Relaxed crystal structures

Zn2Si5O12 (P212121), relaxed in r2SCAN:
{"group": "P2_12_12_1", "cell": {"a": 30.012, "b": 6.767, "c": 5.006}, "sites": [["Zn", "4a", 0.2837, -0.0071, 0.9277], ["Zn", "4a", 0.2822, 0.4983, 0.9256], ["Si", "4a", 0.3031, 0.2483, 0.4242], ["Si", "4a", 0.3676, 0.701, 0.0504], ["Si", "4a", 0.3882, 0.4485, 0.5516], ["Si", "4a", 0.4492, 0.9479, 0.9448], ["Si", "4a", 0.4699, 0.1933, 0.4445], ["O", "4a", 0.2969, 0.2468, 0.101], ["O", "4a", 0.2789, 0.4455, 0.5432], ["O", "4a", 0.2796, 0.0515, 0.5452], ["O", "4a", 0.3153, 0.7459, 0.998], ["O", "4a", 0.3558, 0.2596, 0.5027], ["O", "4a", 0.3757, 0.6295, 0.3551], ["O", "4a", 0.3824, 0.5201, 0.8572], ["O", "4a", 0.3971, 0.8956, 0.9907], ["O", "4a", 0.4392, 0.3836, 0.5063], ["O", "4a", 0.4633, 0.1282, 0.1374], ["O", "4a", 0.4568, 0.0116, 0.6377], ["O", "4a", 0.4786, 0.7537, 0.0094]]}

Zn2Si5O12 (P21), relaxed in r2SCAN:
{"group": "P2_1", "cell": {"a": 15.008, "b": 4.993, "c": 6.871, "beta": 89.25}, "sites": [["Zn", "2a", 0.0663, 0.9315, 0.9905], ["Zn", "2a", 0.0633, 0.928, 0.4933], ["Si", "2a", 0.1065, 0.426, 0.2459], ["Si", "2a", 0.231, 0.0544, 0.6925], ["Si", "2a", 0.2741, 0.5547, 0.4478], ["Si", "2a", 0.3888, 0.9262, 0.9561], ["Si", "2a", 0.4288, 0.4265, 0.194], ["O", "2a", 0.0924, 0.1022, 0.2428], ["O", "2a", 0.0581, 0.545, 0.4416], ["O", "2a", 0.0605, 0.5486, 0.0525], ["O", "2a", 0.1269, 0.9969, 0.7406], ["O", "2a", 0.2123, 0.5008, 0.259], ["O", "2a", 0.2451, 0.3624, 0.6266], ["O", "2a", 0.2616, 0.8638, 0.5121], ["O", "2a", 0.2907, 0.9939, 0.88], ["O", "2a", 0.3778, 0.5014, 0.3941], ["O", "2a", 0.4094, 0.117, 0.1401], ["O", "2a", 0.3916, 0.6165, 0.0221], ["O", "2a", 0.4645, -0.028, 0.7874]]}

Zn4Si8O17(BO3)2 (P1), relaxed in r2SCAN:
{"group": "P1", "cell": {"a": 15.148, "b": 4.896, "c": 6.789, "alpha": 90.59, "beta": 90.73, "gamma": 90.13}, "sites": [["Zn", "1a", 0.0663, 0.9315, 0.9905], ["Zn", "1a", 0.0598, 0.9311, 0.4977], ["Zn", "1a", 0.9298, 0.4355, 0.0111], ["Zn", "1a", 0.9296, 0.4282, 0.4973], ["Si", "1a", 0.1037, 0.427, 0.2551], ["Si", "1a", 0.2298, 0.0629, 0.7159], ["Si", "1a", 0.2741, 0.5615, 0.4662], ["Si", "1a", 0.4179, 0.4488, 0.1835], ["Si", "1a", 0.8919, 0.9258, 0.7509], ["Si", "1a", 0.7598, 0.5606, 0.2984], ["Si", "1a", 0.7224, 0.0648, 0.552], ["Si", "1a", 0.5981, 0.4466, 0.0254], ["B", "1a", 0.3521, 0.9377, 0.0247], ["B", "1a", 0.5988, 0.9343, 0.8114], ["O", "1a", 0.0946, 0.0959, 0.2489], ["O", "1a", 0.0515, 0.5395, 0.4479], ["O", "1a", 0.0573, 0.544, 0.056], ["O", "1a", 0.1257, 1.0012, 0.7428], ["O", "1a", 0.2069, 0.5188, 0.2794], ["O", "1a", 0.2463, 0.3747, 0.6493], ["O", "1a", 0.2696, 0.8759, 0.5395], ["O", "1a", 0.2778, 1.0103, 0.9234], ["O", "1a", 0.3737, 0.4963, 0.3967], ["O", "1a", 0.4017, 0.1335, 0.1171], ["O", "1a", 0.3743, 0.6672, 0.032], ["O", "1a", 0.9024, 0.5956, 0.7534], ["O", "1a", 0.9383, 0.0395, 0.5524], ["O", "1a", 0.9401, 0.0458, 0.9483], ["O", "1a", 0.8626, 0.4998, 0.2509], ["O", "1a", 0.7882, 0.012, 0.7391], ["O", "1a", 0.7468, 0.8772, 0.363], ["O", "1a", 0.7323, 0.3794, 0.4871], ["O", "1a", 0.6969, 0.4897, 0.1121], ["O", "1a", 0.6239, 1.0028, 0.6251], ["O", "1a", 0.584, 0.6649, 0.8503], ["O", "1a", 0.5877, 0.1325, 0.9512], ["O", "1a", 0.5239, 0.4918, 0.1927]]}

Zn4Si10O23F2 (C2), relaxed in r2SCAN:
{"group": "C2", "cell": {"a": 33.591, "b": 5.036, "c": 6.634, "beta": 77.65}, "sites": [["Zn", "4c", 0.2814, 0.928, 0.9597], ["Zn", "4c", 0.2798, 0.9271, 0.468], ["Si", "4c", 0.2986, 0.4284, 0.1947], ["Si", "4c", 0.3595, 0.0525, 0.5819], ["Si", "4c", 0.3775, 0.5536, 0.3031], ["Si", "4c", 0.4355, 0.9609, 0.7344], ["Si", "4c", 0.4552, 0.4618, -0.0366], ["O", "4c", 0.2941, 0.1064, 0.2003], ["O", "4c", 0.2761, 0.5466, 0.4194], ["O", "4c", 0.2764, 0.5468, 0.0193], ["O", "4c", 0.3118, 0.9976, 0.6801], ["O", "4c", 0.3463, 0.5157, 0.1491], ["O", "4c", 0.3661, 0.3542, 0.4977], ["O", "4c", 0.3738, 0.8557, 0.3864], ["O", "4c", 0.3871, 1.0044, 0.7514], ["O", "4c", 0.4232, 0.5011, 0.1791], ["O", "4c", 0.4528, 0.1614, 0.8825], ["O", "4c", 0.4447, 0.6607, 0.7909], ["O", "2a", 0, 0.0205, 0], ["F", "4c", 0.4572, 0.0122, 0.5019]]}

Zn4Si10O23F2 (C2), relaxed in HSEsol:
{"group": "C2", "cell": {"a": 33.479, "b": 5.04, "c": 6.634, "beta": 77.66}, "sites": [["Zn", "4c", 0.2811, 0.9291, 0.9609], ["Zn", "4c", 0.2796, 0.928, 0.4672], ["Si", "4c", 0.2981, 0.4296, 0.1957], ["Si", "4c", 0.359, 0.0454, 0.5824], ["Si", "4c", 0.3772, 0.5466, 0.3036], ["Si", "4c", 0.4351, 0.9618, 0.7355], ["Si", "4c", 0.455, 0.4628, -0.0358], ["O", "4c", 0.2931, 0.1093, 0.2015], ["O", "4c", 0.2759, 0.5499, 0.4188], ["O", "4c", 0.2761, 0.5506, 0.0216], ["O", "4c", 0.3112, 0.9947, 0.6808], ["O", "4c", 0.346, 0.5116, 0.1499], ["O", "4c", 0.366, 0.3431, 0.4939], ["O", "4c", 0.373, 0.8448, 0.3909], ["O", "4c", 0.3867, 0.0006, 0.7512], ["O", "4c", 0.4231, 0.5001, 0.1794], ["O", "4c", 0.4519, 0.166, 0.8811], ["O", "4c", 0.4448, 0.6654, 0.7949], ["O", "2a", 0, 0.0155, 0], ["F", "4c", 0.4568, 0.0102, 0.5041]]}

Zn4Si10O23F2 (P21212), relaxed in r2SCAN:
{"group": "P2_12_12", "cell": {"a": 32.783, "b": 5.034, "c": 6.675}, "sites": [["Zn", "4c", 0.2808, 0.9226, 0.9935], ["Zn", "4c", 0.2793, 0.9206, 0.4982], ["Si", "4c", 0.2989, 0.4212, 0.248], ["Si", "4c", 0.3582, 0.0444, 0.7024], ["Si", "4c", 0.3775, 0.5451, 0.4464], ["Si", "4c", 0.433, 0.9496, 0.9427], ["Si", "4c", 0.4539, 0.4509, 0.1901], ["O", "4c", 0.2936, 0.0995, 0.2472], ["O", "4c", 0.2766, 0.5397, 0.4474], ["O", "4c", 0.277, 0.5414, 0.0494], ["O", "4c", 0.3103, 0.9938, 0.7457], ["O", "4c", 0.347, 0.5026, 0.2571], ["O", "4c", 0.366, 0.3455, 0.6273], ["O", "4c", 0.3727, 0.8471, 0.5241], ["O", "4c", 0.3847, 0.9916, 0.9037], ["O", "4c", 0.4238, 0.4984, 0.3765], ["O", "4c", 0.4496, 0.1491, 0.1111], ["O", "4c", 0.4422, 0.6486, 0.0075], ["O", "2a", 0, 0, 0.737], ["F", "4c", 0.4556, 1.0052, 0.7387]]}

Zn4Si8O17(BO3)2 (C2), relaxed in r2SCAN:
{"group": "C2", "cell": {"a": 32.746, "b": 4.919, "c": 6.682, "beta": 80.26}, "sites": [["Zn", "4c", 0.2824, 0.9315, 0.9619], ["Zn", "4c", 0.2809, 0.9285, 0.4734], ["Si", "4c", 0.2998, 0.4288, 0.2073], ["Si", "4c", 0.3618, 0.0573, 0.6123], ["Si", "4c", 0.3803, 0.5587, 0.3372], ["Si", "4c", 0.4522, 0.4583, -0.0072], ["B", "4c", 0.4238, 0.9528, 0.8532], ["O", "4c", 0.2967, 0.0989, 0.2071], ["O", "4c", 0.2762, 0.5397, 0.4263], ["O", "4c", 0.2769, 0.5439, 0.0273], ["O", "4c", 0.3133, -0.0097, 0.6899], ["O", "4c", 0.3478, 0.5304, 0.1794], ["O", "4c", 0.3671, 0.3672, 0.5326], ["O", "4c", 0.3801, 0.8684, 0.4183], ["O", "4c", 0.387, 0.0204, 0.7967], ["O", "4c", 0.426, 0.482, 0.2202], ["O", "4c", 0.4487, 0.1505, 0.9101], ["O", "4c", 0.4348, 0.6843, 0.8519], ["O", "2a", 0, 0.0165, 0]]}

Zn8Si18O41(BO3)2 (C2), relaxed in r2SCAN:
{"group": "C2", "cell": {"a": 62.537, "b": 4.95, "c": 6.79, "beta": 84.67}, "sites": [["Zn", "4c", 0.3878, 0.932, 0.8843], ["Zn", "4c", 0.3868, 0.9289, 0.3925], ["Zn", "4c", 0.3551, 0.4315, 0.9316], ["Zn", "4c", 0.3556, 0.4281, 0.4251], ["Si", "4c", 0.397, 0.4281, 0.1361], ["Si", "4c", 0.4285, 0.0491, 0.5654], ["Si", "4c", 0.4385, 0.5501, 0.3009], ["Si", "4c", 0.4749, 0.4552, 0.9845], ["Si", "4c", 0.3455, 0.9261, 0.6826], ["Si", "4c", 0.315, 0.5645, 0.2585], ["Si", "4c", 0.3049, 0.0649, 0.5128], ["Si", "4c", 0.2767, 0.4267, 0.026], ["Si", "4c", 0.2672, 0.9267, 0.7922], ["B", "4c", 0.4599, 0.9493, 0.8357], ["O", "4c", 0.3946, 0.1003, 0.1345], ["O", "4c", 0.385, 0.5422, 0.3428], ["O", "4c", 0.3857, 0.5465, 0.9485], ["O", "4c", 0.4032, 0.9894, 0.623], ["O", "4c", 0.4221, 0.5196, 0.1298], ["O", "4c", 0.4318, 0.3552, 0.486], ["O", "4c", 0.4377, 0.8567, 0.3831], ["O", "4c", 0.4412, 0.0115, 0.7582], ["O", "4c", 0.4623, 0.4819, 0.2031], ["O", "4c", 0.4723, 0.1498, 0.9037], ["O", "4c", 0.4658, 0.6834, 0.8433], ["O", "2a", 0, 0.0064, 0], ["O", "4c", 0.3482, 0.5992, 0.6831], ["O", "4c", 0.3574, 0.0422, 0.4757], ["O", "4c", 0.357, 0.0458, 0.8686], ["O", "4c", 0.34, 0.5005, 0.1908], ["O", "4c", 0.3201, 0.0087, 0.6905], ["O", "4c", 0.3121, 0.8774, 0.3235], ["O", "4c", 0.3076, 0.3786, 0.4498], ["O", "4c", 0.3003, 0.5002, 0.0823], ["O", "4c", 0.28, 0.0057, 0.5835], ["O", "4c", 0.2715, 0.6128, 0.8406], ["O", "4c", 0.2761, 0.1125, 0.9635], ["O", "4c", 0.2584, 0.476, 0.2098]]}

ZnSi2O5 (Cccm), relaxed in r2SCAN:
{"group": "Cccm", "cell": {"a": 5.964, "b": 14.443, "c": 5.383}, "sites": [["Zn", "4a", 0, 0, 0.25], ["Si", "8l", 0.147, 0.3529, 0], ["O", "4e", 0.25, 0.25, 0], ["O", "8h", 0, 0.3669, 0.25], ["O", "8l", 0.1569, 0.0705, 0]]}

Zn4Si10O23F2 (P1), relaxed in r2SCAN:
{"group": "P1", "cell": {"a": 16.696, "b": 5.032, "c": 6.644, "alpha": 89.54, "beta": 96.23, "gamma": 80.92}, "sites": [["Zn", "1a", 0.0621, 0.897, 0.008], ["Zn", "1a", 0.0627, 0.8911, 0.5147], ["Zn", "1a", 0.9375, 0.4599, 0.9899], ["Zn", "1a", 0.9441, 0.4553, 0.4883], ["Si", "1a", 0.099, 0.3749, 0.2711], ["Si", "1a", 0.2195, 0.9379, 0.7566], ["Si", "1a", 0.255, 0.4228, 0.5102], ["Si", "1a", 0.3728, 0.7569, 0.042], ["Si", "1a", 0.4087, 0.2359, 0.3028], ["Si", "1a", 0.5634, 0.2531, 0.5996], ["Si", "1a", 0.524, 0.7739, 0.8405], ["Si", "1a", 0.9033, 0.9794, 0.72], ["Si", "1a", 0.7827, 0.6566, 0.2305], ["Si", "1a", 0.7426, 0.1772, 0.4768], ["O", "1a", 0.0892, 0.0583, 0.2684], ["O", "1a", 0.0557, 0.5146, 0.4614], ["O", "1a", 0.0533, 0.5197, 0.0611], ["O", "1a", 0.1243, 0.9321, 0.7808], ["O", "1a", 0.1951, 0.4086, 0.3023], ["O", "1a", 0.2316, 0.2365, 0.6869], ["O", "1a", 0.2452, 0.7321, 0.5792], ["O", "1a", 0.2773, 0.8504, 0.9648], ["O", "1a", 0.3484, 0.3257, 0.4722], ["O", "1a", 0.3984, 0.9366, 0.2308], ["O", "1a", 0.3876, 0.4433, 0.1107], ["O", "1a", 0.4275, 0.7928, 0.8592], ["O", "1a", 0.5012, 0.233, 0.3998], ["O", "1a", 0.5444, 0.063, 0.7801], ["O", "1a", 0.5532, 0.5586, 0.6764], ["O", "1a", 0.6543, 0.1601, 0.5437], ["O", "1a", 0.9117, 0.6522, 0.727], ["O", "1a", 0.9511, 0.069, 0.5357], ["O", "1a", 0.9461, 0.0752, 0.933], ["O", "1a", 0.8794, 0.5525, 0.2262], ["O", "1a", 0.8086, 0.1223, 0.6764], ["O", "1a", 0.7654, 0.9611, 0.3053], ["O", "1a", 0.7439, 0.4715, 0.3802], ["F", "1a", 0.5704, 0.6869, 0.0567], ["F", "1a", 0.7414, 0.6484, 0.0056]]}

Zn8Si18O41(BO3)2 (P1), relaxed in r2SCAN:
{"group": "P1", "cell": {"a": 29.904, "b": 6.759, "c": 4.938, "alpha": 89.91, "beta": 90.39, "gamma": 89.28}, "sites": [["Zn", "1a", 0.2837, 0.997, 0.925], ["Zn", "1a", 0.2848, 0.4803, 0.9239], ["Zn", "1a", 0.2151, 0.0014, 0.424], ["Zn", "1a", 0.2194, 0.495, 0.4244], ["Zn", "1a", 0.7137, 0.5133, 0.5485], ["Zn", "1a", 0.7151, 1.023, 0.5499], ["Zn", "1a", 0.7823, 0.5277, 0.0507], ["Zn", "1a", 0.7807, 0.0186, 0.0531], ["B", "1a", 0.2871, 0.2371, 0.4087], ["B", "1a", 0.399, 0.5433, 0.5217], ["Si", "1a", 0.3679, 0.714, 0.0112], ["Si", "1a", 0.4441, 0.9849, 0.9077], ["Si", "1a", 0.4644, 0.2333, 0.4073], ["Si", "1a", 0.1978, 0.7451, 0.92], ["Si", "1a", 0.1321, 0.299, 0.5499], ["Si", "1a", 0.1117, 0.5521, 0.0501], ["Si", "1a", 0.0505, 0.0575, 0.4276], ["Si", "1a", 0.0298, 0.8123, 0.9267], ["Si", "1a", 0.6945, 0.7716, 0.0525], ["Si", "1a", 0.6289, 0.2273, 0.4143], ["Si", "1a", 0.609, 0.9742, 0.9128], ["Si", "1a", 0.5464, 0.4755, 0.5272], ["Si", "1a", 0.5264, 0.7255, 0.0258], ["Si", "1a", 0.8015, 0.2693, 0.5569], ["Si", "1a", 0.8667, 0.8134, 0.925], ["Si", "1a", 0.8871, 0.0661, 0.4241], ["Si", "1a", 0.9486, 0.5634, 0.0446], ["Si", "1a", 0.9693, 0.3156, 0.546], ["O", "1a", 0.2964, 0.2373, 0.1338], ["O", "1a", 0.2811, 0.4167, 0.5372], ["O", "1a", 0.2786, 0.0608, 0.5366], ["O", "1a", 0.3146, 0.7395, 0.9663], ["O", "1a", 0.3763, 0.6417, 0.3218], ["O", "1a", 0.3871, 0.5561, 0.7894], ["O", "1a", 0.3928, 0.9237, 0.9657], ["O", "1a", 0.4351, 0.4287, 0.4591], ["O", "1a", 0.4585, 0.1675, 0.0957], ["O", "1a", 0.4488, 0.0514, 0.5952], ["O", "1a", 0.4753, 0.7923, -0.0337], ["O", "1a", 0.2036, 0.7463, 0.5923], ["O", "1a", 0.2229, 0.5474, 0.0376], ["O", "1a", 0.2202, 0.9446, 0.0381], ["O", "1a", 0.1844, 0.2527, 0.4936], ["O", "1a", 0.145, 0.7358, -0.0017], ["O", "1a", 0.1243, 0.3647, 0.8613], ["O", "1a", 0.1164, 0.485, 0.3629], ["O", "1a", 0.1026, 0.1063, 0.4823], ["O", "1a", 0.0608, 0.6217, -0.0056], ["O", "1a", 0.0358, 0.8734, 0.6136], ["O", "1a", 0.0433, 0.9979, 0.1142], ["O", "1a", 0.0207, 0.2521, 0.4957], ["O", "1a", 0.6999, 0.7701, 0.3804], ["O", "1a", 0.719, 0.9683, 0.9368], ["O", "1a", 0.7184, 0.573, 0.9351], ["O", "1a", 0.6811, 0.2705, 0.4765], ["O", "1a", 0.6418, 0.785, 0.9656], ["O", "1a", 0.6219, 0.1595, 0.1029], ["O", "1a", 0.6137, 0.0424, 0.6011], ["O", "1a", 0.5984, 0.421, 0.4748], ["O", "1a", 0.558, 0.9115, 0.9657], ["O", "1a", 0.5314, 0.6605, 0.339], ["O", "1a", 0.5399, 0.5385, 0.8395], ["O", "1a", 0.5164, 0.2836, 0.4632], ["O", "1a", 0.796, 0.2711, 0.8842], ["O", "1a", 0.7768, 0.0733, 0.4395], ["O", "1a", 0.7775, 0.4681, 0.4372], ["O", "1a", 0.8144, 0.7715, -0.0188], ["O", "1a", 0.8541, 0.2551, 0.4744], ["O", "1a", 0.8742, 0.8809, 0.6142], ["O", "1a", 0.882, 0.9979, 0.1125], ["O", "1a", 0.8965, 0.618, -0.0093], ["O", "1a", 0.9381, 0.1288, 0.4789], ["O", "1a", 0.9631, 0.3776, 0.8588], ["O", "1a", 0.9557, 0.5028, 0.3581], ["O", "1a", 0.9783, 0.755, 0.9764]]}
